Relaxed surfaces of Ga4V2O9 (C2/m)

Miller indices refer to the conventional cell with roughly a = 12.3 Å, b = 9.2 Å, c = 5.8 Å, beta = 103.8°. A slab's termination, or an adsorbate's site, needn't be the most stable one. Unless it was free, the lattice is the bulk crystal's, which may come from another functional.

A (100) slab with H added as an adsorbate (Ga32HO72V16, net moment 0.1 μB), relaxed in r2SCAN+U with the first 36 atoms held:
121
Lattice="9.2083 0 0 0 11.7143 0 0 0 24.7248" pbc="T T F"
O 1.497 1.2 6.119
O 4.608 1.21 6.094
O 7.718 1.199 6.12
O 1.493 4.516 6.135
O 4.604 4.486 6.123
O 7.712 4.514 6.14
O 1.486 7.057 6.12
O 4.596 7.067 6.093
O 7.706 7.056 6.119
O 4.601 10.343 6.123
O 1.493 10.372 6.139
O 7.712 10.372 6.137
V 3.055 5.783 6.357
V 6.144 5.782 6.358
Ga 9.203 5.791 6.386
Ga 0.001 11.648 6.386
V 3.06 11.64 6.358
V 6.149 11.639 6.357
Ga 4.6 8.698 6.95
Ga 4.605 2.841 6.951
Ga 1.508 2.854 6.968
Ga 7.702 2.851 6.969
Ga 1.503 8.709 6.969
Ga 7.697 8.71 6.968
O 3.062 2.831 8.009
O 6.146 2.83 8.012
O 3.059 8.688 8.011
O 6.142 8.687 8.01
O 0.001 2.848 8.052
O 9.204 8.706 8.053
O 3.055 5.809 8.262
O 6.139 5.808 8.265
O 9.201 5.819 8.282
O 0.003 11.676 8.282
O 3.065 11.666 8.264
O 6.149 11.665 8.262
Ga 1.514 5.774 9.296
Ga 4.596 5.767 9.287
Ga 7.68 5.774 9.298
Ga 1.524 11.636 9.301
Ga 4.608 11.625 9.284
Ga 7.69 11.635 9.3
Ga 0 2.943 9.985
V 3.077 2.886 9.976
V 6.135 2.885 9.975
V 3.075 8.748 9.972
V 6.124 8.749 9.973
Ga 9.205 8.813 9.983
O 4.598 4.15 10.107
O 1.513 4.158 10.13
O 7.687 4.155 10.13
O 1.52 10.012 10.122
O 4.605 10.009 10.097
O 7.687 10.013 10.123
O 1.508 1.55 10.196
O 4.608 1.501 10.203
O 7.706 1.548 10.196
O 1.502 7.405 10.189
O 4.598 7.359 10.199
O 7.696 7.406 10.189
O 0 2.731 12.024
O 3.095 2.694 12.028
O 6.114 2.694 12.029
O 3.104 8.555 12.027
O 6.097 8.554 12.027
O 9.207 8.585 12.013
O 0.002 0.08 12.119
O 3.084 0.08 12.106
O 6.127 0.079 12.107
O 3.078 5.95 12.098
O 6.12 5.949 12.097
O 9.202 5.949 12.141
Ga 4.606 1.281 12.232
V 1.534 7.218 12.229
Ga 4.599 7.167 12.241
V 7.666 7.218 12.229
V 1.526 1.344 12.258
V 7.685 1.343 12.258
Ga 3.077 4.322 12.918
Ga 6.123 4.323 12.919
Ga 9.205 4.319 12.929
Ga 3.067 10.177 12.95
Ga 6.143 10.176 12.952
Ga 9.207 10.179 12.953
O 4.6 4.299 13.938
O 1.537 4.297 13.965
O 7.665 4.295 13.965
O 1.528 10.104 13.971
O 4.605 10.136 13.954
O 7.68 10.102 13.971
O 1.539 1.409 14.223
O 4.606 1.426 14.152
O 7.671 1.406 14.225
O 1.552 7.272 14.208
O 4.597 7.255 14.18
O 7.643 7.271 14.209
Ga 3.108 1.401 15.244
Ga 6.103 1.397 15.247
Ga 9.202 7.108 15.153
Ga 0.001 1.37 15.298
Ga 3.1 7.266 15.277
Ga 6.094 7.266 15.276
Ga 4.601 4.324 15.831
V 1.552 4.289 15.869
V 7.65 4.289 15.869
V 1.608 10.222 15.93
Ga 4.605 10.19 15.851
V 7.603 10.218 15.937
O 0.001 3.018 16.136
O 3.12 3.051 16.104
O 6.088 3.05 16.104
O 3.097 5.592 16.095
O 6.099 5.592 16.094
O 9.201 5.582 16.137
O 3.161 11.488 16.108
O 6.046 11.488 16.116
O 3.132 8.901 16.153
O 6.067 8.897 16.156
O 0.006 11.461 16.156
O 9.201 8.684 16.268
H 9.185 8.393 17.187

A (100) slab with H added as an adsorbate (Ga32HO72V16, net moment 1 μB), relaxed in r2SCAN+U with the first 36 atoms held:
121
Lattice="9.2083 0 0 0 11.7143 0 0 0 24.7248" pbc="T T F"
O 1.497 1.2 6.119
O 4.608 1.21 6.094
O 7.718 1.199 6.12
O 1.493 4.516 6.135
O 4.604 4.486 6.123
O 7.712 4.514 6.14
O 1.486 7.057 6.12
O 4.596 7.067 6.093
O 7.706 7.056 6.119
O 4.601 10.343 6.123
O 1.493 10.372 6.139
O 7.712 10.372 6.137
V 3.055 5.783 6.357
V 6.144 5.782 6.358
Ga 9.203 5.791 6.386
Ga 0.001 11.648 6.386
V 3.06 11.64 6.358
V 6.149 11.639 6.357
Ga 4.6 8.698 6.95
Ga 4.605 2.841 6.951
Ga 1.508 2.854 6.968
Ga 7.702 2.851 6.969
Ga 1.503 8.709 6.969
Ga 7.697 8.71 6.968
O 3.062 2.831 8.009
O 6.146 2.83 8.012
O 3.059 8.688 8.011
O 6.142 8.687 8.01
O 0.001 2.848 8.052
O 9.204 8.706 8.053
O 3.055 5.809 8.262
O 6.139 5.808 8.265
O 9.201 5.819 8.282
O 0.003 11.676 8.282
O 3.065 11.666 8.264
O 6.149 11.665 8.262
Ga 1.514 5.772 9.295
Ga 4.597 5.768 9.287
Ga 7.68 5.777 9.299
Ga 1.524 11.635 9.3
Ga 4.608 11.626 9.284
Ga 7.69 11.635 9.301
Ga -0.001 2.943 9.985
V 3.08 2.888 9.974
V 6.138 2.886 9.976
V 3.073 8.745 9.968
V 6.122 8.75 9.978
Ga 9.204 8.811 9.983
O 1.511 4.158 10.133
O 4.596 4.152 10.107
O 7.687 4.155 10.127
O 1.522 10.01 10.119
O 4.605 10.01 10.099
O 7.689 10.015 10.126
O 4.616 1.502 10.201
O 7.707 1.546 10.202
O 1.51 1.553 10.19
O 1.5 7.403 10.186
O 4.595 7.36 10.199
O 7.692 7.406 10.193
O 3.096 2.693 12.025
O 6.113 2.698 12.031
O 9.199 2.729 12.025
O 0.003 8.584 12.009
O 3.1 8.554 12.024
O 6.093 8.554 12.029
O 0.032 0.083 12.114
O 3.105 0.084 12.092
O 6.148 0.082 12.116
O 6.109 5.95 12.104
O 3.067 5.95 12.096
O 9.184 5.951 12.145
V 1.53 1.345 12.244
Ga 4.62 1.287 12.231
V 1.528 7.215 12.223
Ga 4.594 7.167 12.242
V 7.658 7.221 12.237
V 7.684 1.345 12.269
Ga 3.069 4.322 12.915
Ga 6.113 4.325 12.926
Ga 9.195 4.32 12.929
Ga 3.102 10.182 12.919
Ga 9.192 10.18 12.943
Ga 6.174 10.173 12.976
O 4.587 4.299 13.941
O 1.547 10.116 13.948
O 1.529 4.299 13.961
O 7.657 4.287 13.965
O 4.615 10.135 13.952
O 7.7 10.103 13.981
O 1.564 1.42 14.204
O 4.631 1.428 14.151
O 7.697 1.387 14.242
O 1.529 7.277 14.2
O 4.568 7.258 14.181
O 7.62 7.278 14.22
Ga 3.127 1.412 15.227
Ga 9.18 7.112 15.154
Ga 0.039 1.368 15.296
Ga 6.122 1.385 15.263
Ga 3.07 7.265 15.27
Ga 6.065 7.273 15.286
Ga 4.598 4.324 15.834
V 1.624 10.24 15.84
V 1.544 4.29 15.866
V 7.643 4.287 15.869
Ga 4.628 10.194 15.851
V 7.624 10.203 16.037
O 0.012 3.014 16.135
O 6.095 3.049 16.106
O 3.125 3.051 16.103
O 3.077 5.597 16.098
O 6.085 5.587 16.087
O 9.186 5.58 16.131
O 3.063 8.926 16.133
O 3.15 11.476 16.063
O 5.991 8.87 16.192
O 0.152 11.464 16.164
O 6.028 11.502 16.155
O 0.058 8.682 16.267
H 0.14 8.395 17.184

A (100) slab with H added as an adsorbate (Ga32HO72V16), relaxed in r2SCAN+U with the first 36 atoms held:
121
Lattice="9.2083 0 0 0 11.7143 0 0 0 24.7248" pbc="T T F"
O 1.497 1.2 6.119
O 4.608 1.21 6.094
O 7.718 1.199 6.12
O 1.493 4.516 6.135
O 4.604 4.486 6.123
O 7.712 4.514 6.14
O 1.486 7.057 6.12
O 4.596 7.067 6.093
O 7.706 7.056 6.119
O 4.601 10.343 6.123
O 1.493 10.372 6.139
O 7.712 10.372 6.137
V 3.055 5.783 6.357
V 6.144 5.782 6.358
Ga 9.203 5.791 6.386
Ga 0.001 11.648 6.386
V 3.06 11.64 6.358
V 6.149 11.639 6.357
Ga 4.6 8.698 6.95
Ga 4.605 2.841 6.951
Ga 1.508 2.854 6.968
Ga 7.702 2.851 6.969
Ga 1.503 8.709 6.969
Ga 7.697 8.71 6.968
O 3.062 2.831 8.009
O 6.146 2.83 8.012
O 3.059 8.688 8.011
O 6.142 8.687 8.01
O 0.001 2.848 8.052
O 9.204 8.706 8.053
O 3.055 5.809 8.262
O 6.139 5.808 8.265
O 9.201 5.819 8.282
O 0.003 11.676 8.282
O 3.065 11.666 8.264
O 6.149 11.665 8.262
Ga 1.514 5.782 9.301
Ga 4.596 5.766 9.285
Ga 7.68 5.781 9.302
Ga 1.525 11.63 9.295
Ga 4.608 11.621 9.287
Ga 7.689 11.629 9.295
V 3.079 2.888 9.97
V 6.132 2.886 9.97
Ga 0 2.953 9.981
V 3.072 8.744 9.976
V 6.128 8.744 9.976
Ga 9.205 8.807 9.99
O 1.517 4.159 10.127
O 4.598 4.151 10.109
O 7.683 4.155 10.126
O 1.518 10.013 10.123
O 4.604 10.002 10.096
O 7.688 10.013 10.124
O 4.608 1.503 10.195
O 7.708 1.549 10.185
O 1.506 1.551 10.185
O 1.501 7.409 10.195
O 4.599 7.356 10.202
O 7.699 7.409 10.195
O 0 2.74 12.021
O 3.098 2.68 12.024
O 6.112 2.68 12.025
O 3.096 8.549 12.032
O 6.106 8.549 12.032
O 9.206 8.603 12.022
O 0.001 0.098 12.102
O 3.091 0.073 12.087
O 6.119 0.073 12.088
O 3.077 5.938 12.098
O 6.127 5.937 12.098
O 9.205 5.958 12.113
V 1.531 1.344 12.22
Ga 4.605 1.273 12.233
V 7.679 1.345 12.218
Ga 4.601 7.147 12.228
V 1.525 7.221 12.256
V 7.677 7.223 12.256
Ga 3.08 4.313 12.913
Ga 6.126 4.313 12.914
Ga 9.206 4.342 12.915
Ga 3.066 10.176 12.944
Ga 6.141 10.176 12.946
Ga 9.206 10.194 12.949
O 4.603 4.258 13.932
O 4.603 10.133 13.948
O 1.535 4.276 13.955
O 7.67 4.274 13.956
O 1.527 10.183 13.967
O 7.679 10.182 13.968
O 1.557 1.396 14.2
O 4.606 1.378 14.171
O 7.653 1.394 14.2
O 4.602 7.22 14.152
O 1.537 7.262 14.219
O 7.665 7.267 14.22
Ga 0.001 1.54 15.151
Ga 3.105 7.227 15.244
Ga 6.098 7.231 15.244
Ga 3.109 1.358 15.268
Ga 6.103 1.356 15.267
Ga 9.205 7.279 15.295
Ga 4.605 4.283 15.825
Ga 4.603 10.136 15.845
V 1.552 4.334 15.857
V 7.652 4.335 15.859
V 1.605 10.108 15.931
V 7.602 10.112 15.936
O 3.105 3.026 16.1
O 6.109 3.023 16.103
O 3.115 5.566 16.083
O 6.086 5.569 16.084
O 9.203 5.616 16.099
O 3.158 8.843 16.131
O 6.046 8.845 16.133
O 3.135 11.432 16.131
O 6.067 11.433 16.132
O 0.003 3.053 16.159
O 0.003 8.879 16.189
O 0.003 11.666 16.246
H 0.005 0.243 17.165

A (100) slab with H added as an adsorbate (Ga32HO72V16, net moment 1 μB), relaxed in r2SCAN+U with the first 36 atoms held:
121
Lattice="9.2083 0 0 0 11.7143 0 0 0 24.7248" pbc="T T F"
O 1.497 1.2 6.119
O 4.608 1.21 6.094
O 7.718 1.199 6.12
O 1.493 4.516 6.135
O 4.604 4.486 6.123
O 7.712 4.514 6.14
O 1.486 7.057 6.12
O 4.596 7.067 6.093
O 7.706 7.056 6.119
O 4.601 10.343 6.123
O 1.493 10.372 6.139
O 7.712 10.372 6.137
V 3.055 5.783 6.357
V 6.144 5.782 6.358
Ga 9.203 5.791 6.386
Ga 0.001 11.648 6.386
V 3.06 11.64 6.358
V 6.149 11.639 6.357
Ga 4.6 8.698 6.95
Ga 4.605 2.841 6.951
Ga 1.508 2.854 6.968
Ga 7.702 2.851 6.969
Ga 1.503 8.709 6.969
Ga 7.697 8.71 6.968
O 3.062 2.831 8.009
O 6.146 2.83 8.012
O 3.059 8.688 8.011
O 6.142 8.687 8.01
O 0.001 2.848 8.052
O 9.204 8.706 8.053
O 3.055 5.809 8.262
O 6.139 5.808 8.265
O 9.201 5.819 8.282
O 0.003 11.676 8.282
O 3.065 11.666 8.264
O 6.149 11.665 8.262
Ga 1.514 5.779 9.298
Ga 4.597 5.766 9.284
Ga 7.68 5.784 9.305
Ga 1.525 11.63 9.296
Ga 4.608 11.622 9.287
Ga 7.689 11.632 9.296
V 3.077 2.888 9.97
V 6.129 2.887 9.971
Ga 9.204 2.953 9.981
V 3.076 8.741 9.971
V 6.131 8.747 9.981
Ga 9.207 8.808 9.987
O 1.514 4.158 10.127
O 4.596 4.152 10.107
O 7.681 4.156 10.124
O 1.522 10.011 10.122
O 4.604 10.002 10.096
O 7.693 10.016 10.128
O 4.606 1.504 10.195
O 7.703 1.549 10.19
O 1.502 1.552 10.183
O 1.504 7.407 10.19
O 4.604 7.355 10.202
O 7.7 7.41 10.202
O 3.091 2.68 12.024
O 6.103 2.685 12.029
O 9.199 2.742 12.023
O 3.102 8.543 12.026
O 0.009 8.601 12.021
O 6.111 8.555 12.036
O 0.001 0.102 12.1
O 3.084 0.073 12.08
O 6.111 0.076 12.093
O 3.085 5.934 12.093
O 6.138 5.939 12.103
O 9.204 5.959 12.113
V 1.521 1.347 12.216
Ga 4.598 1.275 12.237
V 7.666 1.346 12.229
Ga 4.613 7.145 12.229
V 1.532 7.215 12.244
V 7.683 7.23 12.268
Ga 3.079 4.312 12.915
Ga 6.124 4.315 12.924
Ga 9.206 4.344 12.919
Ga 3.088 10.173 12.916
Ga 9.179 10.196 12.939
Ga 6.158 10.181 12.97
O 4.598 4.258 13.938
O 4.602 10.132 13.949
O 1.532 10.179 13.948
O 1.534 4.275 13.957
O 7.671 4.277 13.959
O 7.688 10.18 13.978
O 1.536 1.395 14.194
O 4.576 1.38 14.175
O 7.631 1.39 14.211
O 4.619 7.219 14.153
O 1.554 7.255 14.202
O 7.685 7.282 14.242
Ga 9.188 1.536 15.157
Ga 3.116 7.217 15.229
Ga 6.074 1.35 15.28
Ga 3.08 1.36 15.263
Ga 6.111 7.245 15.263
Ga 0.029 7.28 15.294
Ga 4.603 4.282 15.833
V 1.619 10.093 15.842
Ga 4.621 10.133 15.85
V 1.547 4.332 15.862
V 7.648 4.335 15.863
V 7.615 10.125 16.04
O 3.089 3.019 16.109
O 6.1 3.03 16.098
O 0.004 5.618 16.102
O 3.118 5.565 16.083
O 6.092 5.568 16.081
O 3.14 8.856 16.087
O 3.066 11.406 16.11
O 9.199 3.053 16.158
O 6.017 8.831 16.179
O 0.148 8.879 16.193
O 5.99 11.463 16.17
O 0.063 11.665 16.246
H 0.128 0.234 17.165

A (100) slab with H added as an adsorbate (Ga32HO72V16, net moment 1 μB), relaxed in r2SCAN+U with the first 36 atoms held:
121
Lattice="9.2083 0 0 0 11.7143 0 0 0 24.7248" pbc="T T F"
O 1.497 1.2 6.119
O 4.608 1.21 6.094
O 7.718 1.199 6.12
O 1.493 4.516 6.135
O 4.604 4.486 6.123
O 7.712 4.514 6.14
O 1.486 7.057 6.12
O 4.596 7.067 6.093
O 7.706 7.056 6.119
O 4.601 10.343 6.123
O 1.493 10.372 6.139
O 7.712 10.372 6.137
V 3.055 5.783 6.357
V 6.144 5.782 6.358
Ga 9.203 5.791 6.386
Ga 0.001 11.648 6.386
V 3.06 11.64 6.358
V 6.149 11.639 6.357
Ga 4.6 8.698 6.95
Ga 4.605 2.841 6.951
Ga 1.508 2.854 6.968
Ga 7.702 2.851 6.969
Ga 1.503 8.709 6.969
Ga 7.697 8.71 6.968
O 3.062 2.831 8.009
O 6.146 2.83 8.012
O 3.059 8.688 8.011
O 6.142 8.687 8.01
O 0.001 2.848 8.052
O 9.204 8.706 8.053
O 3.055 5.809 8.262
O 6.139 5.808 8.265
O 9.201 5.819 8.282
O 0.003 11.676 8.282
O 3.065 11.666 8.264
O 6.149 11.665 8.262
Ga 1.514 5.778 9.299
Ga 4.596 5.762 9.282
Ga 7.681 5.78 9.301
Ga 1.524 11.636 9.301
Ga 4.608 11.622 9.285
Ga 7.69 11.636 9.296
Ga 0.006 2.948 9.987
V 3.08 2.882 9.973
V 6.138 2.887 9.973
V 3.064 8.746 9.973
V 6.121 8.745 9.968
Ga 9.196 8.815 9.991
O 1.521 4.157 10.127
O 4.596 4.15 10.11
O 7.687 4.156 10.127
O 1.52 10.011 10.121
O 4.607 10.006 10.1
O 7.681 10.017 10.121
O 1.51 1.547 10.201
O 4.615 1.502 10.198
O 7.714 1.551 10.19
O 1.489 7.405 10.196
O 4.587 7.356 10.192
O 7.691 7.409 10.193
O 0.008 2.741 12.023
O 3.104 2.677 12.029
O 6.112 2.697 12.028
O 3.089 8.544 12.024
O 6.093 8.548 12.021
O 9.184 8.605 12.022
O 0.027 0.082 12.135
O 3.111 0.075 12.104
O 6.145 0.087 12.096
O 3.069 5.942 12.122
O 6.111 5.95 12.089
O 9.201 5.953 12.118
Ga 4.617 1.283 12.236
V 7.697 1.352 12.24
V 1.499 7.224 12.239
Ga 4.586 7.153 12.212
V 1.536 1.338 12.261
V 7.662 7.221 12.25
Ga 3.08 4.304 12.912
Ga 6.121 4.329 12.915
Ga 9.206 4.334 12.933
Ga 6.147 10.174 12.91
Ga 0.046 10.183 12.99
Ga 3.066 10.173 12.951
O 4.6 4.285 13.942
O 4.62 10.116 13.941
O 1.542 4.283 13.96
O 7.661 4.315 13.956
O 1.57 10.09 13.99
O 7.673 10.156 13.967
O 1.579 1.384 14.236
O 4.643 1.39 14.174
O 7.706 1.465 14.187
O 1.486 7.261 14.223
O 4.573 7.265 14.154
O 7.626 7.283 14.214
Ga 6.166 1.451 15.229
Ga 3.054 7.097 15.154
Ga 3.138 1.343 15.27
Ga 0.022 1.404 15.278
Ga 6.073 7.292 15.258
Ga 9.152 7.272 15.302
Ga 4.608 4.289 15.837
Ga 4.745 10.33 15.797
V 1.533 4.273 15.864
V 7.664 4.355 15.86
V 7.709 10.203 15.881
V 1.493 10.185 16.047
O 0.009 3.043 16.13
O 3.13 3.008 16.104
O 6.125 3.081 16.113
O 3.093 5.535 16.114
O 6.063 5.623 16.082
O 9.194 5.612 16.107
O 6.043 8.948 16.119
O 3.248 11.413 16.141
O 6.194 11.531 16.094
O 9.078 8.843 16.227
O 9.148 11.536 16.169
O 3.121 8.666 16.27
H 3.281 8.393 17.181

A (100) slab with H added as an adsorbate (Ga32HO72V16, net moment 1 μB), relaxed in r2SCAN+U with the first 36 atoms held:
121
Lattice="9.2083 0 0 0 11.7143 0 0 0 24.7248" pbc="T T F"
O 1.497 1.2 6.119
O 4.608 1.21 6.094
O 7.718 1.199 6.12
O 1.493 4.516 6.135
O 4.604 4.486 6.123
O 7.712 4.514 6.14
O 1.486 7.057 6.12
O 4.596 7.067 6.093
O 7.706 7.056 6.119
O 4.601 10.343 6.123
O 1.493 10.372 6.139
O 7.712 10.372 6.137
V 3.055 5.783 6.357
V 6.144 5.782 6.358
Ga 9.203 5.791 6.386
Ga 0.001 11.648 6.386
V 3.06 11.64 6.358
V 6.149 11.639 6.357
Ga 4.6 8.698 6.95
Ga 4.605 2.841 6.951
Ga 1.508 2.854 6.968
Ga 7.702 2.851 6.969
Ga 1.503 8.709 6.969
Ga 7.697 8.71 6.968
O 3.062 2.831 8.009
O 6.146 2.83 8.012
O 3.059 8.688 8.011
O 6.142 8.687 8.01
O 0.001 2.848 8.052
O 9.204 8.706 8.053
O 3.055 5.809 8.262
O 6.139 5.808 8.265
O 9.201 5.819 8.282
O 0.003 11.676 8.282
O 3.065 11.666 8.264
O 6.149 11.665 8.262
Ga 1.514 5.775 9.296
Ga 4.597 5.762 9.282
Ga 7.68 5.777 9.302
Ga 1.523 11.642 9.304
Ga 4.608 11.624 9.286
Ga 7.69 11.634 9.297
V 3.083 2.89 9.977
V 6.139 2.884 9.969
Ga 0.005 2.954 9.992
V 3.067 8.746 9.97
V 6.126 8.744 9.97
Ga 9.202 8.807 9.984
O 4.599 4.149 10.102
O 7.68 4.15 10.118
O 1.518 4.159 10.125
O 1.519 10.014 10.124
O 4.605 10.009 10.108
O 7.687 10.015 10.129
O 4.615 1.502 10.198
O 7.715 1.547 10.19
O 1.513 1.554 10.201
O 1.496 7.406 10.19
O 4.59 7.361 10.188
O 7.698 7.409 10.192
O 0.007 2.746 12.03
O 3.114 2.698 12.031
O 6.117 2.685 12.028
O 6.102 8.536 12.023
O 0.005 8.591 12.021
O 3.094 8.552 12.03
O 0.016 0.089 12.117
O 3.087 0.099 12.098
O 6.124 0.077 12.098
O 3.06 5.947 12.091
O 6.097 5.933 12.079
O 9.168 5.937 12.116
Ga 4.615 1.299 12.234
V 7.697 1.35 12.236
Ga 4.591 7.14 12.209
V 1.512 7.2 12.234
V 7.675 7.198 12.245
V 1.538 1.372 12.265
Ga 3.042 4.323 12.944
Ga 6.125 4.32 12.908
Ga 0.004 10.186 12.931
Ga 3.084 10.19 12.907
Ga 6.124 10.166 12.913
Ga 0.02 4.331 12.984
O 4.595 4.301 13.938
O 4.601 10.124 13.939
O 1.546 4.334 13.986
O 7.65 4.275 13.966
O 1.549 10.146 13.958
O 7.666 10.124 13.952
O 1.561 1.433 14.239
O 4.626 1.397 14.172
O 7.692 1.36 14.186
O 4.566 7.23 14.152
O 7.617 7.248 14.215
O 1.48 7.264 14.211
Ga 6.152 1.321 15.225
Ga 3.047 7.391 15.154
Ga 0.003 1.393 15.28
Ga 3.123 1.428 15.272
Ga 6.067 7.192 15.257
Ga 9.147 7.235 15.296
Ga 4.73 4.134 15.798
Ga 4.604 10.177 15.834
V 7.692 4.282 15.88
V 7.66 10.128 15.855
V 1.528 10.209 15.862
V 1.476 4.3 16.045
O 6.178 2.944 16.11
O 6.026 5.527 16.102
O 3.092 8.942 16.129
O 6.062 8.854 16.098
O 9.199 8.883 16.13
O 6.115 11.397 16.089
O 3.121 11.468 16.085
O 9.204 11.452 16.095
O 9.123 2.959 16.202
O 3.229 3.064 16.16
O 9.072 5.651 16.194
O 3.105 5.815 16.254
H 3.267 6.082 17.166
